Relaxed structures from a DFT study of a free-standing (101) film of 6 cation layers cut from rutile (P42/mnm) GeO2; 2×1 cell, with 1 NH3 taken up on each face per 46 Å² cell

They can include metastable forms, forms that only their symmetry keeps from distorting, and reference structures, such as a clean host or a free molecule. Many lattices were held, and may come from another functional. Learned potentials proposed many of the starting structures, and made any amorphous part.

A film (24 Ge, 6 H, 2 N and 48 O atoms), relaxed in r2SCAN+rVV10:
80
Lattice="8.8083 0 0 0 5.2593 0 0 0 30.8" pbc="T T F"
H 0.378 3.406 7.018
H 0.827 1.817 7.106
N 0.857 2.71 7.585
H 1.836 3.004 7.814
O 7.871 1.049 8.577
O 3.541 1.134 8.577
O 7.325 3.721 8.559
O 3.093 3.767 8.595
Ge 8.595 2.567 9.255
Ge 6.78 5.16 9.428
Ge 4.213 2.54 9.468
Ge 2.427 5.202 9.475
O 0.856 4.1 10.023
O 1.367 1.428 10.062
O 5.714 1.438 10.068
O 5.233 4.074 10.075
O 7.953 2.654 11.031
O 3.098 0.039 11.141
O 7.458 0.018 11.11
O 3.516 2.674 11.131
Ge 0.04 4.152 11.739
Ge 2.14 1.54 11.788
Ge 6.593 1.552 11.767
Ge 4.455 4.172 11.811
O 0.851 0.403 12.513
O 5.275 0.425 12.534
O 1.337 3.045 12.52
O 5.765 3.047 12.52
O 7.463 1.605 13.448
O 7.972 4.221 13.447
O 3.036 1.599 13.467
O 3.573 4.228 13.476
Ge 4.399 0.489 14.204
Ge 8.796 0.467 14.188
Ge 2.214 3.106 14.202
Ge 6.634 3.11 14.198
O 0.849 1.98 14.918
O 5.264 1.992 14.928
O 1.359 4.615 14.919
O 5.762 4.617 14.924
O 7.959 0.538 15.87
O 3.565 0.551 15.88
O 3.055 3.175 15.879
O 7.46 3.173 15.875
Ge 0.015 2.042 16.595
Ge 4.426 2.063 16.611
Ge 2.2 4.683 16.597
Ge 6.589 4.679 16.6
O 1.378 0.931 17.332
O 0.841 3.562 17.323
O 5.76 0.925 17.351
O 5.251 3.568 17.351
O 3.564 2.127 18.286
O 7.948 2.105 18.265
O 3.077 4.743 18.279
O 7.457 4.742 18.279
Ge 2.274 0.99 19.011
Ge 6.63 0.978 19.032
Ge 8.767 3.617 18.988
Ge 4.374 3.637 19.06
O 1.316 2.49 19.657
O 5.765 2.512 19.689
O 0.898 5.115 19.668
O 5.27 5.136 19.768
O 3.048 1.102 20.737
O 7.509 1.091 20.731
O 7.99 3.714 20.724
O 3.559 3.69 20.775
Ge 1.988 2.587 21.323
Ge 0.201 5.249 21.331
Ge 6.444 2.629 21.37
Ge 4.63 5.222 21.544
O 0.873 1.395 22.221
O 5.353 1.482 22.222
O 1.322 4.021 22.204
O 5.899 4.068 22.24
H 2.578 4.786 22.983
N 3.557 5.081 23.212
H 3.585 0.715 23.69
H 4.035 4.387 23.782

A film (24 Ge, 6 H, 2 N and 48 O atoms), relaxed in r2SCAN+rVV10:
80
Lattice="8.8083 0 0 0 5.2593 0 0 0 30.1" pbc="T T F"
O 5.759 5.237 6.986
H 4.832 0.24 7.149
H 7.128 3.188 7.132
H 8.345 4.28 7.149
N 7.745 3.715 7.75
O 3.496 1.106 7.945
O 8.068 1.078 7.929
O 3.011 3.718 7.926
Ge 6.656 0.022 8.518
Ge 8.747 2.446 8.806
Ge 4.154 2.565 8.79
Ge 2.428 5.149 8.813
O 1.389 1.446 9.428
O 5.717 1.516 9.36
O 0.897 4.088 9.414
O 5.222 4.056 9.404
O 7.42 0.034 10.324
O 7.929 2.675 10.404
O 3.086 0.046 10.486
O 3.5 2.669 10.477
Ge 6.56 1.52 11.069
Ge 4.462 4.163 11.127
Ge 8.793 4.21 11.076
Ge 2.159 1.55 11.166
O 0.824 0.432 11.843
O 5.751 3.03 11.85
O 5.261 0.418 11.857
O 1.312 3.06 11.865
O 3.025 1.603 12.822
O 7.441 1.601 12.771
O 3.564 4.23 12.805
O 7.935 4.248 12.766
Ge 4.388 0.48 13.54
Ge 8.77 0.484 13.525
Ge 2.19 3.126 13.532
Ge 6.612 3.102 13.519
O 0.83 1.99 14.255
O 5.248 1.987 14.262
O 1.335 4.629 14.251
O 5.745 4.613 14.252
O 7.937 0.545 15.205
O 3.547 0.551 15.215
O 3.034 3.182 15.209
O 7.445 3.178 15.196
Ge 8.805 2.048 15.928
Ge 4.406 2.066 15.941
Ge 2.181 4.689 15.93
Ge 6.57 4.679 15.929
O 1.358 0.936 16.665
O 5.74 0.925 16.682
O 0.821 3.568 16.654
O 5.232 3.57 16.68
O 3.544 2.131 17.616
O 7.927 2.11 17.594
O 3.057 4.747 17.612
O 7.438 4.744 17.609
Ge 2.255 0.993 18.342
Ge 8.747 3.621 18.32
Ge 6.61 0.98 18.361
Ge 4.356 3.641 18.39
O 1.296 2.493 18.988
O 5.745 2.514 19.018
O 0.879 5.118 18.999
O 5.25 5.138 19.098
O 3.028 1.105 20.068
O 7.49 1.094 20.059
O 3.539 3.692 20.106
O 7.97 3.717 20.054
Ge 1.967 2.589 20.654
Ge 6.423 2.63 20.699
Ge 0.182 5.25 20.661
Ge 4.608 5.223 20.875
O 1.302 4.023 21.535
O 0.853 1.397 21.552
O 5.332 1.482 21.551
O 5.878 4.068 21.57
H 2.559 4.787 22.317
N 3.538 5.081 22.545
H 3.567 0.716 23.023
H 4.017 4.387 23.114

A film (24 Ge, 6 H, 2 N and 48 O atoms), relaxed in r2SCAN+rVV10:
80
Lattice="8.8083 0 0 0 5.2593 0 0 0 30.7" pbc="T T F"
H 1.738 4.707 6.987
O 1.383 0.079 7.622
H 7.345 1.621 7.683
H 8.658 0.589 7.951
N 7.899 1.152 8.4
O 3.783 1.068 8.494
O 3.182 3.67 8.5
O 7.451 3.729 8.55
Ge 2.446 5.22 9.092
Ge 4.227 2.522 9.363
Ge 8.691 2.616 9.419
Ge 6.733 5.104 9.446
O 1.357 1.479 9.941
O 5.807 1.45 10.009
O 0.856 4.077 10.021
O 5.292 4.058 10.028
O 3.06 0.026 10.935
O 7.52 0.052 11.05
O 3.557 2.642 11.047
O 7.937 2.663 11.063
Ge 2.175 1.506 11.665
Ge 6.571 1.551 11.736
Ge 0.078 4.163 11.729
Ge 4.397 4.187 11.709
O 5.253 0.418 12.448
O 1.362 3.021 12.45
O 0.874 0.413 12.453
O 5.742 3.057 12.463
O 3.049 1.588 13.381
O 7.446 1.597 13.404
O 3.548 4.239 13.383
O 7.98 4.228 13.395
Ge 4.389 0.487 14.131
Ge 8.802 0.474 14.133
Ge 2.218 3.09 14.121
Ge 6.615 3.116 14.13
O 1.357 4.608 14.848
O 0.85 1.979 14.854
O 5.256 1.989 14.862
O 5.753 4.621 14.852
O 3.558 0.548 15.809
O 7.957 0.539 15.81
O 3.056 3.173 15.801
O 7.452 3.176 15.805
Ge 0.009 2.045 16.53
Ge 4.421 2.061 16.541
Ge 2.195 4.681 16.523
Ge 6.584 4.68 16.533
O 1.373 0.93 17.262
O 5.754 0.924 17.283
O 0.837 3.562 17.253
O 5.245 3.569 17.281
O 3.558 2.128 18.214
O 7.942 2.107 18.197
O 3.071 4.743 18.207
O 7.451 4.742 18.212
Ge 2.269 0.99 18.938
Ge 8.762 3.618 18.92
Ge 6.625 0.978 18.964
Ge 4.369 3.639 18.989
O 1.312 2.491 19.586
O 5.76 2.513 19.619
O 0.893 5.117 19.598
O 5.264 5.137 19.698
O 3.044 1.103 20.665
O 7.505 1.092 20.662
O 3.554 3.69 20.705
O 7.986 3.715 20.656
Ge 1.985 2.589 21.251
Ge 6.44 2.632 21.3
Ge 0.198 5.251 21.261
Ge 4.625 5.225 21.475
O 1.319 4.023 22.133
O 0.87 1.398 22.15
O 5.348 1.485 22.152
O 5.893 4.07 22.17
H 2.574 4.787 22.913
N 3.553 5.083 23.143
H 3.579 0.718 23.62
H 4.032 4.391 23.713
